Relaxed structures: KCaClBr2

In KCaClBr2, every K atom was replaced by Na, Rb or Cs. Each began in the structure of KCaClBr2, and the atoms and the lattice relaxed within its symmetry.

KCaClBr2 (Cmcm), relaxed in PBEsol (GPAW):
{"group": "Cmcm", "cell": {"a": 4.209, "b": 13.92, "c": 10.124}, "sites": [["Br", "8f", 0, 0.3641, 0.0571], ["Ca", "4a", 0, 0, 0], ["Cl", "4c", 0, 0.069, 0.25], ["K", "4c", 0, 0.2664, 0.75]]}

KCaClBr2 (Cmcm), relaxed in LDA (VASP):
{"group": "Cmcm", "cell": {"a": 4.128, "b": 13.548, "c": 9.952}, "sites": [["Br", "8f", 0, 0.3618, 0.058], ["Ca", "4a", 0, 0, 0], ["Cl", "4c", 0, 0.0702, 0.25], ["K", "4c", 0, 0.265, 0.75]]}

NaCaClBr2 (Cmcm), relaxed in PBEsol (GPAW):
{"group": "Cmcm", "cell": {"a": 4.106, "b": 13.295, "c": 9.914}, "sites": [["Br", "8f", 0, 0.358, 0.0646], ["Ca", "4a", 0, 0, 0], ["Cl", "4c", 0, 0.0856, 0.25], ["Na", "4c", 0, 0.271, 0.75]]}

CsCaClBr2 (Cmcm), relaxed in LDA (VASP):
{"group": "Cmcm", "cell": {"a": 4.199, "b": 14.635, "c": 10.229}, "sites": [["Br", "8f", 0, 0.3729, 0.0532], ["Ca", "4a", 0, 0, 0], ["Cl", "4c", 0, 0.0549, 0.25], ["Cs", "4c", 0, 0.2644, 0.75]]}

CsCaClBr2 (Cmcm), relaxed in r2SCAN (VASP):
{"group": "Cmcm", "cell": {"a": 4.334, "b": 15.272, "c": 10.516}, "sites": [["Br", "8f", 0, 0.3757, 0.0518], ["Ca", "4a", 0, 0, 0], ["Cl", "4c", 0, 0.0541, 0.25], ["Cs", "4c", 0, 0.2644, 0.75]]}

RbCaClBr2 (Cmcm), held on the lattice of KCaClBr2, relaxed in PBEsol (GPAW):
{"group": "Cmcm", "cell": {"a": 4.209, "b": 13.919, "c": 10.124}, "sites": [["Br", "8f", 0, 0.3656, 0.055], ["Ca", "4a", 0, 0, 0], ["Cl", "4c", 0, 0.0622, 0.25], ["Rb", "4c", 0, 0.2639, 0.75]]}
